Relaxed surfaces of Hf6N5 (C2/m)

Miller indices refer to the conventional cell with roughly a = 5.6 Å, b = 9.6 Å, c = 5.5 Å, beta = 109.7°. A slab's termination, or an adsorbate's site, needn't be the most stable one. Unless it was free, the lattice is the bulk crystal's, which may come from another functional.

A (10-1) slab with O added as an adsorbate (24 Hf, 20 N and 1 O atoms), relaxed in r2SCAN with the first 22 atoms held:
45
Lattice="6.3838 0 0 0 9.5895 0 0 0 21.8682" pbc="T T F"
N 1.578 1.607 6.23
N 4.794 1.606 6.194
N 1.595 4.795 6.236
N 1.578 7.982 6.23
N 4.794 7.984 6.194
Hf 3.208 0 6.376
Hf 6.355 0 6.416
Hf 0.034 3.147 6.363
Hf 3.147 3.121 6.382
Hf 0.034 6.442 6.363
Hf 3.147 6.468 6.382
N 0.008 0 8.516
N 3.195 3.211 8.509
N 6.372 3.16 8.478
Hf 1.601 4.795 8.512
N 3.195 6.378 8.509
N 6.372 6.43 8.478
Hf 1.603 1.614 8.609
Hf 4.758 1.589 8.599
Hf 4.777 4.795 8.616
Hf 1.603 7.975 8.609
Hf 4.758 8 8.599
Hf 6.382 0 10.717
Hf 3.181 0 10.834
Hf 0.04 3.226 10.773
Hf 3.183 3.196 10.763
N 4.779 4.795 10.839
Hf 0.04 6.363 10.773
Hf 3.183 6.393 10.764
N 1.572 1.569 10.877
N 4.816 1.629 10.916
N 1.572 8.02 10.877
N 4.815 7.96 10.916
Hf 1.646 1.683 12.964
Hf 4.743 1.661 12.997
Hf 1.591 4.795 12.979
Hf 4.792 4.795 12.954
Hf 1.646 7.906 12.964
Hf 4.743 7.929 12.997
O 0.013 0 13.074
N 3.19 0 13.151
N 3.21 3.183 13.168
N 6.369 3.164 13.192
N 3.21 6.407 13.168
N 6.368 6.426 13.192

A (131) slab with O added as an adsorbate (24 Hf, 20 N and 1 O atoms), relaxed in r2SCAN with the first 22 atoms held:
45
Lattice="7.1425 0 0 2.8658 8.5972 0 0 0 21.8413" pbc="T T F"
N 2.841 1.44 6.202
N 5.719 2.886 6.192
N 7.151 7.138 6.201
N 2.904 8.576 6.197
N 8.574 4.302 6.268
Hf 5.017 0.714 6.419
Hf 7.802 2.125 6.392
Hf 3.563 3.46 6.376
Hf 6.494 4.983 6.359
Hf 9.213 6.529 6.37
Hf 5.083 7.974 6.395
N 0.745 2.153 8.482
N 3.572 3.598 8.482
Hf 1.45 4.303 8.545
N 6.432 5.005 8.469
N 2.167 6.435 8.481
N 4.963 7.87 8.515
Hf 7.115 0.004 8.588
Hf 2.878 1.429 8.597
Hf 5.704 2.866 8.588
Hf 4.28 5.724 8.618
Hf 7.16 7.152 8.582
Hf 5.017 7.893 10.71
Hf 4.998 0.719 10.784
Hf 0.738 2.172 10.753
Hf 3.547 3.593 10.751
Hf 6.49 5 10.759
N 4.358 5.758 10.834
Hf 9.279 6.441 10.753
N 0.022 0.001 10.891
N 2.869 1.398 10.876
N 5.686 2.867 10.853
N 7.115 7.191 10.869
Hf 5.787 2.901 12.943
Hf 1.432 4.297 12.916
Hf 4.203 5.631 12.93
Hf 7.242 7.061 12.948
Hf 7.082 0.036 12.966
Hf 2.87 1.573 12.953
O 5.025 7.876 13.024
N 4.994 0.707 13.088
N 0.723 2.102 13.174
N 3.614 3.568 13.162
N 6.382 5.053 13.171
N 2.17 6.492 13.169

A (10-1) slab (24 Hf and 20 N atoms), relaxed in RPBE:
44
Lattice="6.4559 0 0 0 9.695 0 0 0 21.9633" pbc="T T F"
N 4.846 1.625 7.443
N 4.846 8.07 7.443
N 1.598 1.624 7.477
N 1.615 4.847 7.483
N 1.598 8.071 7.477
Hf 3.243 0 7.637
Hf 0.039 3.176 7.63
Hf 3.179 3.15 7.648
Hf 0.039 6.519 7.63
Hf 3.179 6.545 7.648
Hf 6.428 0 7.684
N 0.006 0 9.815
N 3.229 3.247 9.803
N 6.445 3.199 9.776
Hf 1.619 4.847 9.784
N 3.229 6.448 9.803
N 6.445 6.496 9.776
Hf 1.616 1.637 9.889
Hf 4.817 1.616 9.877
Hf 4.832 4.847 9.905
Hf 1.616 8.058 9.889
Hf 4.817 8.079 9.877
Hf 0.006 0 12.059
Hf 0.02 3.231 12.086
Hf 3.222 3.21 12.074
N 4.831 4.847 12.149
Hf 0.02 6.464 12.086
Hf 3.222 6.485 12.074
Hf 3.218 0 12.179
N 1.609 1.6 12.16
N 4.848 1.649 12.188
N 4.848 8.046 12.188
N 1.609 8.095 12.16
Hf 1.658 1.697 14.315
Hf 4.799 1.671 14.333
Hf 1.594 4.847 14.327
Hf 4.866 4.847 14.279
Hf 1.658 7.998 14.315
Hf 4.799 8.024 14.333
N 3.223 0 14.481
N 3.24 3.224 14.487
N 6.447 3.223 14.52
N 3.24 6.471 14.487
N 6.447 6.472 14.52

A (10-1) slab with N added as an adsorbate (24 Hf and 21 N atoms), relaxed in RPBE with the first 22 atoms held:
45
Lattice="6.4559 0 0 0 9.695 0 0 0 21.9633" pbc="T T F"
N 1.598 1.624 6.227
N 4.846 1.625 6.193
N 1.615 4.847 6.233
N 1.598 8.071 6.227
N 4.846 8.07 6.193
Hf 3.243 0 6.387
Hf 6.428 0 6.434
Hf 0.039 3.176 6.38
Hf 3.179 3.15 6.398
Hf 0.039 6.519 6.38
Hf 3.179 6.545 6.398
N 6.445 3.199 8.526
Hf 1.619 4.847 8.534
N 6.445 6.496 8.526
N 0.006 0 8.565
Hf 1.616 1.637 8.639
Hf 4.817 1.616 8.627
N 3.229 3.247 8.553
N 3.229 6.448 8.553
Hf 1.616 8.058 8.639
Hf 4.817 8.079 8.627
Hf 4.832 4.847 8.655
Hf 0.013 0 10.827
Hf 0.024 3.246 10.837
Hf 3.217 3.231 10.832
Hf 0.024 6.449 10.837
Hf 3.217 6.464 10.832
Hf 3.218 0 10.9
N 1.606 1.594 10.918
N 4.858 1.638 10.942
N 4.841 4.848 10.896
N 1.606 8.101 10.917
N 4.858 8.057 10.942
Hf 1.621 1.644 13.045
Hf 4.839 4.848 13.032
Hf 1.621 8.05 13.045
Hf 4.846 1.634 13.064
Hf 1.618 4.847 13.066
Hf 4.846 8.062 13.064
N 0.007 0 13.207
N 3.228 0 13.23
N 3.242 3.225 13.259
N 6.444 3.228 13.256
N 3.241 6.47 13.259
N 6.444 6.467 13.257

A (131) slab with N added as an adsorbate (24 Hf and 21 N atoms), relaxed in RPBE with the first 22 atoms held:
45
Lattice="7.2209 0 0 2.8914 8.6881 0 0 0 21.9256" pbc="T T F"
N 2.877 1.454 6.196
N 5.78 2.915 6.184
N 7.224 7.218 6.194
N 2.925 8.668 6.187
N 1.449 4.35 6.25
Hf 5.074 0.725 6.41
Hf 7.889 2.148 6.404
Hf 3.598 3.493 6.388
Hf 6.569 5.034 6.37
Hf 9.306 6.601 6.383
Hf 5.134 8.062 6.405
N 0.747 2.178 8.53
N 3.609 3.634 8.527
N 6.501 5.057 8.512
N 2.18 6.506 8.527
Hf 7.204 0.001 8.61
Hf 2.901 1.448 8.621
Hf 5.765 2.906 8.612
Hf 1.467 4.349 8.553
Hf 4.322 5.786 8.643
Hf 7.229 7.22 8.607
N 5.018 7.958 8.554
Hf 0.73 2.186 10.812
Hf 3.603 3.624 10.809
Hf 6.536 5.057 10.822
Hf 9.372 6.521 10.805
Hf 5.072 7.973 10.81
N 0.017 0 10.926
Hf 5.055 0.733 10.854
N 2.894 1.427 10.91
N 5.754 2.897 10.9
N 4.381 5.812 10.875
N 7.208 7.263 10.905
Hf 0.007 0.004 13.039
Hf 2.885 1.507 13.026
Hf 5.818 2.927 13.024
Hf 1.451 4.35 13.003
Hf 4.292 5.765 13.006
Hf 7.234 7.195 13.025
N 5.05 0.726 13.175
N 0.721 2.154 13.228
N 3.632 3.61 13.235
N 6.475 5.085 13.24
N 9.391 6.548 13.223
N 5.066 7.965 13.169
